Relaxed surfaces of TmCoSi (P4/nmm)

Miller indices refer to the conventional cell with roughly a = 3.9 Å, c = 6.6 Å. A slab's termination, or an adsorbate's site, needn't be the most stable one. Unless it was free, the lattice is the bulk crystal's, which may come from another functional.

A (001) slab (4 Co, 4 Si and 4 Tm atoms), relaxed in r2SCAN:
12
Lattice="3.8886 0 0 0 3.8886 0 0 0 26.0807" pbc="T T F"
Tm 0.972 0.972 7.703
Si 2.916 2.916 8.469
Co 2.916 0.972 9.729
Co 0.972 2.916 9.729
Si 0.972 0.972 11.028
Tm 2.916 2.916 11.844
Tm 0.972 0.972 14.236
Si 2.916 2.916 15.053
Co 2.916 0.972 16.352
Co 0.972 2.916 16.352
Si 0.972 0.972 17.611
Tm 2.916 2.916 18.378

A (111) slab (10 Co, 10 Si and 10 Tm atoms), relaxed in r2SCAN:
30
Lattice="5.4993 0 0 2.7497 7.1271 0 0 0 26.9977" pbc="T T F"
Si 2.749 6.862 7.677
Tm 2.749 0.335 7.973
Co 4.014 5.174 8.562
Co 6.985 5.174 8.564
Tm 5.499 2.742 8.806
Si 2.749 3.343 9.166
Si 5.499 5.641 10.192
Tm 2.75 6.477 10.56
Co 4.111 3.949 10.98
Co 6.887 3.949 10.98
Tm 2.749 1.515 11.395
Si 5.499 2.266 11.709
Si 2.749 4.605 12.739
Tm 5.499 5.339 13.052
Co 1.378 2.884 13.499
Co 4.121 2.884 13.499
Tm 5.499 0.429 13.945
Si 2.749 1.162 14.259
Si 5.499 3.502 15.288
Tm 2.749 4.253 15.603
Co 1.388 1.818 16.017
Co 4.111 1.818 16.017
Tm 5.499 6.418 16.437
Si 5.499 0.127 16.805
Si 2.749 2.424 17.832
Tm 5.499 3.026 18.192
Co 1.485 0.593 18.434
Co 4.014 0.594 18.435
Tm 2.749 5.433 19.024
Si 5.499 6.032 19.32

A (201) slab (12 Co, 12 Si and 12 Tm atoms), relaxed in r2SCAN:
36
Lattice="3.8886 0 0 0 13.7136 0 0 0 27.2119" pbc="T T F"
Si 0.972 5.494 7.52
Co 2.916 6.283 8.176
Tm 0.972 8.143 8.518
Tm 2.916 3.818 9.04
Si 0.972 11.304 9.575
Co 0.972 5.681 9.91
Tm 0.972 0.388 10.249
Co 2.916 12.222 10.161
Si 2.916 6.891 10.301
Si 0.972 3.801 11.195
Tm 2.916 9.853 11.21
Co 2.916 4.982 11.659
Co 0.972 11.87 11.926
Si 2.916 13.074 12.243
Tm 0.972 6.983 12.378
Tm 2.916 2.369 12.802
Si 0.972 10.09 13.329
Co 0.972 4.318 13.455
Co 2.916 11.294 13.756
Si 2.916 5.522 13.883
Tm 0.972 13.242 14.41
Tm 2.916 8.629 14.834
Si 0.972 2.538 14.969
Co 2.916 3.742 15.286
Co 0.972 10.63 15.552
Tm 0.972 5.759 16.001
Si 2.916 11.811 16.017
Si 0.972 8.721 16.91
Tm 2.916 1.51 16.962
Co 0.972 3.39 17.051
Co 2.916 9.931 17.302
Si 2.916 4.308 17.636
Tm 0.972 11.793 18.172
Tm 2.916 7.469 18.694
Co 0.972 9.328 19.036
Si 2.916 10.117 19.692

A (100) slab (6 Co, 6 Si and 6 Tm atoms), relaxed in r2SCAN:
18
Lattice="3.8886 0 0 0 6.5753 0 0 0 25.0215" pbc="T T F"
Si 0.972 1.091 7.527
Tm 0.972 4.79 7.506
Co 2.916 0.045 7.835
Tm 2.916 2.082 9.505
Si 2.916 5.266 9.611
Co 0.972 6.525 9.649
Si 0.972 1.26 11.507
Tm 0.972 4.47 11.568
Co 2.916 6.556 11.557
Co 0.972 0.019 13.465
Tm 2.916 2.105 13.454
Si 2.916 5.315 13.514
Co 2.916 0.05 15.373
Si 0.972 1.309 15.41
Tm 0.972 4.493 15.517
Co 0.972 6.53 17.187
Tm 2.916 1.785 17.516
Si 2.916 5.484 17.495

A (103) slab (12 Co, 12 Si and 12 Tm atoms), relaxed in r2SCAN:
36
Lattice="3.8886 0 0 0 13.3913 0 0 0 28.0284" pbc="T T F"
Si 0.972 1.873 7.819
Tm 2.916 13.098 8.034
Co 2.916 2.092 8.844
Si 0.972 11.721 9.648
Co 0.972 0.589 9.869
Tm 2.916 9.667 9.912
Tm 0.972 3.385 10.221
Co 2.916 12.302 10.77
Si 2.916 1.278 10.927
Si 0.972 8.367 11.55
Tm 2.916 6.288 11.703
Co 0.972 10.638 11.703
Co 2.916 8.967 12.639
Tm 0.972 13.345 12.551
Si 2.916 11.262 12.824
Si 0.972 5.018 13.347
Tm 2.916 2.92 13.509
Co 0.972 7.299 13.574
Co 2.916 5.616 14.457
Tm 0.972 9.995 14.521
Si 2.916 7.897 14.683
Si 0.972 1.653 15.206
Co 0.972 3.948 15.391
Tm 2.916 12.961 15.478
Co 2.916 2.276 16.327
Tm 0.972 6.627 16.327
Si 2.916 4.548 16.48
Si 0.972 11.637 17.102
Co 0.972 0.613 17.26
Tm 2.916 9.53 17.809
Tm 0.972 3.248 18.118
Co 2.916 12.326 18.161
Si 2.916 1.194 18.383
Co 0.972 10.823 19.185
Tm 0.972 13.208 19.996
Si 2.916 11.042 20.21

A (203) slab (16 Co, 16 Si and 16 Tm atoms), relaxed in r2SCAN:
48
Lattice="3.8886 0 0 0 17.5793 0 0 0 28.6323" pbc="T T F"
Si 0.972 3.715 7.782
Tm 2.916 1.696 8.622
Co 2.916 4.218 8.697
Si 0.972 11.117 9.273
Tm 0.972 5.858 9.653
Co 0.972 3.079 10.112
Tm 2.916 9.08 10.052
Co 2.916 11.625 10.183
Si 0.972 0.862 10.585
Si 2.916 4.036 10.923
Tm 0.972 13.288 11.08
Tm 2.916 16.523 11.448
Co 2.916 1.74 11.467
Co 0.972 10.511 11.595
Si 0.972 8.3 12.061
Si 2.916 11.466 12.41
Co 0.972 0.428 12.864
Tm 0.972 3.269 12.867
Tm 2.916 6.371 12.887
Co 2.916 9.197 12.959
Si 0.972 15.792 13.418
Si 2.916 1.358 13.736
Tm 2.916 13.855 14.23
Co 2.916 16.71 14.283
Co 0.972 7.888 14.351
Tm 0.972 10.742 14.404
Si 0.972 5.66 14.898
Si 2.916 8.805 15.215
Tm 0.972 0.647 15.747
Co 0.972 15.4 15.674
Tm 2.916 3.749 15.767
Co 2.916 6.59 15.77
Si 0.972 13.131 16.223
Si 2.916 16.297 16.573
Co 2.916 14.086 17.039
Co 0.972 5.278 17.167
Tm 0.972 8.074 17.186
Tm 2.916 11.31 17.554
Si 0.972 2.982 17.711
Si 2.916 6.156 18.049
Co 2.916 3.939 18.522
Co 0.972 12.973 18.451
Tm 0.972 15.518 18.582
Tm 2.916 1.161 18.982
Si 2.916 13.48 19.361
Co 0.972 2.801 19.938
Tm 0.972 5.322 20.013
Si 2.916 3.303 20.852

A (203) slab (24 Co, 24 Si and 24 Tm atoms), relaxed in r2SCAN:
72
Lattice="3.8886 0 0 0 17.5793 0 0 0 34.4502" pbc="T T F"
Si 0.972 3.733 7.822
Tm 2.916 1.71 8.639
Co 2.916 4.235 8.741
Si 0.972 11.155 9.23
Tm 0.972 5.864 9.708
Tm 2.916 9.098 10.007
Co 0.972 3.083 10.143
Co 2.916 11.649 10.141
Si 0.972 0.864 10.596
Si 2.916 4.034 10.965
Tm 0.972 13.303 11.078
Tm 2.916 16.516 11.443
Co 2.916 1.738 11.483
Co 0.972 10.51 11.545
Si 0.972 8.29 12.008
Si 2.916 11.478 12.363
Co 0.972 0.412 12.872
Tm 0.972 3.279 12.915
Tm 2.916 6.373 12.916
Co 2.916 9.191 12.904
Si 0.972 15.762 13.413
Si 2.916 1.354 13.741
Co 0.972 7.88 14.322
Tm 0.972 10.753 14.321
Tm 2.916 13.841 14.305
Co 2.916 16.68 14.277
Si 0.972 5.657 14.95
Si 2.916 8.835 15.165
Tm 0.972 0.69 15.718
Co 0.972 15.393 15.716
Co 2.916 6.603 15.799
Tm 2.916 3.759 15.888
Si 0.972 13.155 16.336
Si 2.916 16.352 16.564
Tm 0.972 8.179 17.166
Co 2.916 14.11 17.184
Co 0.972 5.323 17.266
Tm 2.916 11.254 17.285
Si 0.972 3.081 17.886
Si 2.916 6.278 18.114
Tm 0.972 15.675 18.562
Tm 2.916 1.164 18.732
Co 2.916 4.041 18.735
Co 0.972 12.83 18.651
Si 0.972 10.598 19.285
Si 2.916 13.776 19.5
Tm 0.972 5.592 20.145
Tm 2.916 8.68 20.129
Co 2.916 11.553 20.128
Co 0.972 2.753 20.174
Si 0.972 0.5 20.709
Si 2.916 3.671 21.037
Co 0.972 10.243 21.546
Tm 0.972 13.06 21.534
Tm 2.916 16.154 21.535
Co 2.916 1.441 21.578
Si 0.972 7.955 22.087
Si 2.916 11.143 22.442
Co 2.916 8.923 22.905
Co 0.972 0.116 22.967
Tm 0.972 2.917 23.007
Tm 2.916 6.13 23.372
Si 0.972 15.399 23.485
Si 2.916 0.99 23.855
Co 0.972 7.785 24.309
Co 2.916 16.351 24.307
Tm 0.972 10.335 24.443
Tm 2.916 13.569 24.742
Si 2.916 8.278 25.22
Co 0.972 15.198 25.71
Tm 0.972 0.144 25.811
Si 2.916 15.7 26.628

A (223) slab (18 Co, 18 Si and 18 Tm atoms), relaxed in r2SCAN:
54
Lattice="5.4993 0 0 2.7497 15.5237 0 0 0 25.5883" pbc="T T F"
Si 2.749 14.617 7.751
Tm 5.499 15.164 8.088
Tm 5.499 10.536 8.247
Co 4.028 12.85 8.369
Co 6.97 12.85 8.369
Si 2.749 11.017 8.705
Si 2.749 5.982 8.812
Tm 5.499 6.528 9.197
Tm 5.499 1.79 9.298
Co 1.485 4.184 9.43
Co 4.014 4.184 9.431
Si 2.749 2.293 9.748
Si 5.499 12.998 10.07
Tm 2.749 8.662 10.366
Co 4.123 11.172 10.552
Co 6.876 11.172 10.552
Tm 2.749 13.713 10.575
Si 5.499 9.346 10.908
Si 5.499 4.412 11.116
Co 1.387 2.62 11.631
Co 4.112 2.62 11.631
Tm 2.749 5.163 11.605
Tm 2.749 0.169 11.693
Si 5.499 0.85 12.099
Si 2.749 11.503 12.412
Tm 5.499 7.162 12.77
Co 4.126 9.679 12.794
Co 6.872 9.679 12.794
Tm 5.499 12.196 12.818
Si 2.749 7.855 13.176
Si 2.749 2.985 13.489
Tm 5.499 3.666 13.895
Co 1.362 1.215 13.957
Co 4.137 1.215 13.957
Tm 2.749 14.196 13.984
Si 5.499 14.947 14.472
Si 5.499 10.012 14.681
Tm 2.749 5.645 15.013
Co 4.123 8.186 15.036
Co 6.876 8.186 15.036
Tm 2.749 10.697 15.223
Si 5.499 6.361 15.518
Si 5.499 1.542 15.841
Co 4.014 15.175 16.158
Co 6.985 15.175 16.158
Tm 2.749 2.045 16.291
Tm 5.499 12.831 16.391
Si 2.749 13.376 16.777
Si 2.749 8.341 16.883
Co 1.471 6.509 17.22
Co 4.028 6.509 17.219
Tm 5.499 8.822 17.341
Tm 5.499 4.195 17.501
Si 2.749 4.742 17.837

A (101) slab (8 Co, 8 Si and 8 Tm atoms), relaxed in r2SCAN:
24
Lattice="3.8886 0 0 0 7.6391 0 0 0 28.3161" pbc="T T F"
Si 0.972 4.511 7.717
Co 2.916 5.156 8.523
Tm 2.916 2.618 8.86
Tm 0.972 6.958 9.162
Co 0.972 4.28 10.112
Si 2.916 5.382 10.737
Si 0.972 2.177 10.974
Co 2.916 3.224 11.692
Tm 2.916 0.444 12.205
Tm 0.972 5.001 12.787
Co 0.972 2.194 13.32
Si 2.916 3.279 13.991
Si 0.972 0.128 14.327
Co 2.916 1.212 14.998
Tm 2.916 6.044 15.53
Tm 0.972 2.963 16.112
Co 0.972 0.182 16.626
Si 2.916 1.229 17.344
Si 0.972 5.663 17.58
Co 2.916 6.763 18.204
Tm 2.916 4.086 19.156
Tm 0.972 0.785 19.458
Co 0.972 5.886 19.793
Si 2.916 6.531 20.6

A (102) slab (10 Co, 10 Si and 10 Tm atoms), relaxed in r2SCAN:
30
Lattice="3.8886 0 0 0 10.1843 0 0 0 28.5498" pbc="T T F"
Si 0.972 2.91 7.802
Tm 2.916 0.813 8.39
Co 2.916 3.309 8.775
Tm 0.972 4.826 9.899
Co 0.972 2.014 10.045
Si 0.972 9.944 10.24
Tm 2.916 7.929 10.826
Si 2.916 2.866 10.968
Co 2.916 0.516 11.224
Co 0.972 9.216 12.44
Si 0.972 6.947 12.684
Tm 0.972 1.853 12.804
Tm 2.916 4.922 13.221
Si 2.916 10.029 13.425
Co 2.916 7.74 13.661
Co 0.972 6.272 14.889
Si 0.972 3.983 15.126
Tm 0.972 9.09 15.329
Tm 2.916 1.974 15.747
Si 2.916 7.065 15.867
Co 2.916 4.796 16.11
Co 0.972 3.312 17.327
Si 0.972 0.962 17.583
Tm 0.972 6.083 17.724
Si 2.916 4.068 18.31
Co 2.916 1.814 18.506
Tm 2.916 9.187 18.653
Co 0.972 0.519 19.776
Tm 0.972 3.015 20.161
Si 2.916 0.918 20.749

A (301) slab (18 Co, 18 Si and 18 Tm atoms), relaxed in r2SCAN:
54
Lattice="3.8886 0 0 0 20.1056 0 0 0 26.6041" pbc="T T F"
Si 0.972 5.594 7.483
Co 2.916 6.448 8.037
Tm 2.916 18.013 8.032
Tm 0.972 8.336 8.186
Si 2.916 0.654 8.687
Co 0.972 19.651 8.762
Si 0.972 11.681 8.926
Tm 2.916 4.005 9.138
Co 2.916 12.643 9.424
Tm 0.972 14.548 9.391
Co 0.972 6.039 9.82
Si 2.916 7.281 10.081
Si 0.972 17.928 10.206
Co 2.916 19.143 10.496
Tm 2.916 10.364 10.695
Tm 0.972 1.142 10.828
Co 0.972 12.421 11.224
Si 0.972 4.311 11.295
Si 2.916 13.65 11.424
Co 2.916 5.551 11.644
Tm 2.916 16.703 11.923
Tm 0.972 7.603 12.14
Co 0.972 18.773 12.369
Si 2.916 20.043 12.592
Si 0.972 10.775 12.791
Tm 2.916 3.1 13.068
Co 2.916 12.004 13.101
Co 0.972 5.094 13.502
Tm 0.972 13.997 13.536
Si 2.916 6.323 13.813
Si 0.972 17.16 14.013
Co 2.916 18.429 14.234
Tm 2.916 9.495 14.464
Tm 0.972 0.395 14.681
Co 0.972 11.546 14.96
Si 0.972 3.447 15.181
Si 2.916 12.787 15.309
Co 2.916 4.677 15.38
Tm 2.916 15.956 15.776
Tm 0.972 6.733 15.909
Co 0.972 18.06 16.107
Si 2.916 19.275 16.397
Si 0.972 9.816 16.523
Co 2.916 11.059 16.784
Tm 2.916 2.549 17.215
Co 0.972 4.456 17.18
Tm 0.972 13.093 17.466
Si 2.916 5.417 17.678
Co 2.916 17.552 17.842
Si 0.972 16.445 17.918
Tm 2.916 8.762 18.418
Co 0.972 10.65 18.567
Tm 0.972 19.191 18.572
Si 2.916 11.504 19.121

A (301) slab (18 Co, 18 Si and 18 Tm atoms), relaxed in r2SCAN:
54
Lattice="3.8886 0 0 0 20.1056 0 0 0 27.8758" pbc="T T F"
Si 0.972 5.639 7.477
Co 2.916 6.505 8.039
Tm 0.972 8.381 8.153
Si 0.972 11.753 8.84
Tm 2.916 4.147 9.164
Co 2.916 12.721 9.346
Tm 0.972 14.587 9.416
Co 0.972 6.103 9.827
Si 2.916 7.349 10.084
Si 0.972 18.076 10.22
Tm 2.916 10.405 10.595
Tm 0.972 0.816 10.655
Co 2.916 19.04 10.733
Co 0.972 12.432 11.149
Si 0.972 4.375 11.307
Si 2.916 13.666 11.366
Co 2.916 5.592 11.646
Tm 2.916 16.753 11.953
Tm 0.972 7.643 12.15
Co 0.972 18.85 12.514
Si 0.972 10.765 12.703
Si 2.916 20.089 12.725
Tm 2.916 3.077 13.02
Co 2.916 11.997 13.006
Tm 0.972 14.016 13.448
Co 0.972 5.108 13.499
Si 2.916 6.353 13.814
Si 0.972 17.198 14.062
Tm 2.916 9.535 14.428
Co 2.916 18.443 14.377
Tm 0.972 0.368 14.856
Co 0.972 11.553 14.869
Si 0.972 3.462 15.151
Si 2.916 12.785 15.172
Co 2.916 4.701 15.362
Tm 2.916 15.908 15.725
Tm 0.972 6.798 15.923
Co 0.972 17.959 16.23
Si 0.972 9.885 16.509
Si 2.916 19.177 16.569
Co 2.916 11.119 16.726
Co 0.972 4.512 17.144
Tm 2.916 2.63 17.222
Tm 0.972 13.146 17.28
Si 2.916 5.476 17.656
Si 0.972 16.203 17.79
Co 2.916 17.448 18.048
Tm 2.916 8.963 18.458
Co 0.972 10.83 18.529
Tm 0.972 19.404 18.711
Si 2.916 11.797 19.036
Tm 2.916 15.17 19.72
Co 0.972 17.047 19.836
Si 2.916 17.912 20.399

A (302) slab (18 Co, 18 Si and 18 Tm atoms), relaxed in r2SCAN with the first 24 atoms held:
54
Lattice="3.8886 0 0 0 21.2038 0 0 0 27.6933" pbc="T T F"
Tm 2.916 9.208 11.568
Si 2.916 19.897 11.602
Co 2.916 4.334 11.736
Co 0.972 11.164 12.339
Tm 0.972 6.29 12.508
Si 0.972 16.806 12.473
Tm 2.916 1.665 12.774
Si 2.916 12.353 12.808
Co 2.916 17.995 12.942
Co 0.972 3.621 13.545
Si 0.972 9.262 13.679
Tm 0.972 19.951 13.713
Si 2.916 4.81 14.014
Tm 2.916 15.325 13.98
Co 2.916 10.451 14.148
Co 0.972 17.282 14.751
Si 0.972 1.719 14.885
Tm 0.972 12.407 14.919
Tm 2.916 7.782 15.186
Si 2.916 18.471 15.22
Co 2.916 2.908 15.354
Co 0.972 9.738 15.957
Tm 0.972 4.864 16.125
Si 0.972 15.379 16.091
Si 0.972 5.098 7.602
Co 2.916 5.835 8.302
Tm 0.972 7.683 8.757
Si 0.972 18.576 8.808
Tm 2.916 3.337 9.054
Co 2.916 19.334 9.474
Tm 0.972 0.033 9.869
Co 0.972 5.124 10.009
Si 0.972 10.789 9.995
Tm 2.916 16.872 10.297
Si 2.916 6.314 10.453
Co 2.916 11.669 10.654
Tm 0.972 13.545 10.946
Si 0.972 3.178 11.224
Co 0.972 18.715 11.202
Si 2.916 10.894 16.469
Co 2.916 16.561 16.491
Tm 2.916 0.527 16.747
Co 0.972 2.403 17.039
Si 0.972 7.758 17.24
Tm 0.972 18.404 17.397
Si 2.916 3.284 17.698
Co 2.916 8.949 17.684
Tm 2.916 14.039 17.824
Co 0.972 15.943 18.219
Tm 0.972 10.735 18.64
Tm 2.916 6.389 18.936
Si 2.916 16.7 18.885
Co 0.972 8.237 19.391
Si 2.916 8.974 20.091
